Relaxed structures: Fm-3m Co2FeAl(110) on Im-3m W(110)

2 cells of Co2FeAl(110) on 6 of W(110), with [001] along [1-1-1]; the film is strained by −3.0% and −3.0% in the plane and +3.4% along its normal. The learned potential PET-MAD placed the film on the substrate, for up to three pairs of terminations. DFT then relaxed up to 6 Å on each side of the interface, with the rest of the substrate held and the rest of the film rigid, and the same atoms of each slab alone.

The interface (12 Al, 24 Co, 12 Fe and 36 W atoms), relaxed in r2SCAN+rVV10:
84
Lattice="-5.4713 0 0 0 -7.7376 0 0 0 38.4" pbc="T T F"
W -4.559 -6.445 7.39
W -1.823 -6.445 7.39
W -5.47 -3.866 7.39
W -2.735 -3.866 7.39
W -3.647 -1.287 7.39
W -0.911 -1.287 7.39
W -5.47 -7.736 9.541
W -2.734 -7.736 9.541
W -3.646 -5.157 9.541
W -0.911 -5.157 9.541
W -4.558 -2.578 9.541
W -1.823 -2.578 9.541
W -4.559 -6.448 11.769
W -1.824 -6.448 11.769
W -2.736 -3.869 11.769
W 0 -3.869 11.769
W -3.647 -1.29 11.769
W -0.912 -1.29 11.769
W -3.646 -5.158 14.005
W -0.91 -5.159 14.006
W -4.561 -2.579 14.005
W -1.826 -2.579 14.006
W -2.736 0.001 13.999
W 0 -0.001 13.999
W -4.564 -6.446 16.234
W -1.828 -6.445 16.232
W -5.47 -3.871 16.242
W -2.737 -3.867 16.242
W -3.643 -1.292 16.234
W -0.907 -1.293 16.232
W -2.743 -7.736 18.46
W -3.725 -5.197 18.47
W -0.979 -5.193 18.469
W -4.481 -2.54 18.47
W -1.757 -2.544 18.47
W -5.464 -0.001 18.459
Co -5.4 -5.811 20.667
Co -2.699 -5.811 20.677
Fe -4.104 -3.87 20.746
Co -2.808 -1.929 20.667
Co -0.037 -1.928 20.677
Fe -4.104 -0.001 20.743
Al -1.369 -3.87 20.794
Al -1.368 -0.001 20.797
Al -4.089 -5.805 22.747
Al -4.119 -1.934 22.747
Co -5.47 -7.736 22.778
Fe -1.355 -5.806 22.76
Co -2.736 -3.869 22.77
Co -0.001 -3.871 22.77
Fe -1.383 -1.934 22.76
Co -2.738 -0.003 22.778
Co -5.465 -5.804 24.787
Co -2.737 -5.804 24.786
Fe -4.104 -3.87 24.795
Al -1.369 -3.87 24.8
Co -2.743 -1.936 24.787
Co 0 -1.936 24.786
Fe -4.104 -0.001 24.8
Al -1.369 -0.001 24.802
Al -4.104 -5.804 26.82
Fe -1.369 -5.804 26.82
Co -2.736 -3.87 26.82
Co -0.001 -3.87 26.82
Al -4.104 -1.935 26.82
Fe -1.369 -1.935 26.82
Co -2.736 -0.001 26.82
Co -0.001 -0.001 26.82
Co -2.736 -5.804 28.882
Co -0.001 -5.804 28.882
Fe -4.104 -3.87 28.882
Al -1.369 -3.87 28.882
Co -2.736 -1.935 28.882
Co -0.001 -1.935 28.882
Fe -4.104 -0.001 28.882
Al -1.369 -0.001 28.882
Al -4.104 -5.804 30.945
Fe -1.369 -5.804 30.945
Co -2.736 -3.87 30.945
Co -0.001 -3.87 30.945
Al -4.104 -1.935 30.945
Fe -1.369 -1.935 30.945
Co -2.736 -0.001 30.945
Co -0.001 -0.001 30.945

The strained slab of Fm-3m Co2FeAl(110) alone (12 Al, 24 Co and 12 Fe atoms), relaxed in r2SCAN+rVV10:
48
Lattice="-5.4713 0 0 0 -7.7376 0 0 0 24" pbc="T T F"
Al -1.369 -3.869 6.839
Al -1.369 0 6.839
Co -5.467 -5.803 6.954
Co -2.742 -5.803 6.954
Fe -4.105 -3.869 7.012
Co -5.467 -1.934 6.954
Co -2.742 -1.934 6.954
Fe -4.105 0 7.012
Al -4.105 -5.803 8.994
Fe -1.369 -5.803 8.957
Co -2.725 -3.869 8.958
Co -0.013 -3.869 8.958
Al -4.105 -1.934 8.994
Fe -1.369 -1.934 8.957
Co -2.725 0 8.958
Co -0.013 0 8.958
Co -2.736 -5.803 10.999
Co -0.002 -5.803 10.999
Fe -4.105 -3.869 11.004
Al -1.369 -3.869 11.009
Co -2.736 -1.935 10.999
Co -0.002 -1.935 10.999
Fe -4.105 0 11.004
Al -1.369 0 11.009
Al -4.105 -5.803 13.031
Fe -1.369 -5.803 13.031
Co -2.737 -3.869 13.031
Co -0.002 -3.869 13.031
Al -4.105 -1.935 13.031
Fe -1.369 -1.935 13.031
Co -2.737 0 13.031
Co -0.002 0 13.031
Co -2.737 -5.803 15.094
Co -0.002 -5.803 15.094
Fe -4.105 -3.869 15.094
Al -1.369 -3.869 15.094
Co -2.737 -1.935 15.094
Co -0.002 -1.935 15.094
Fe -4.105 0 15.094
Al -1.369 0 15.094
Al -4.105 -5.803 17.156
Fe -1.369 -5.803 17.156
Co -2.737 -3.869 17.156
Co -0.002 -3.869 17.156
Al -4.105 -1.935 17.156
Fe -1.369 -1.935 17.156
Co -2.737 0 17.156
Co -0.002 0 17.156
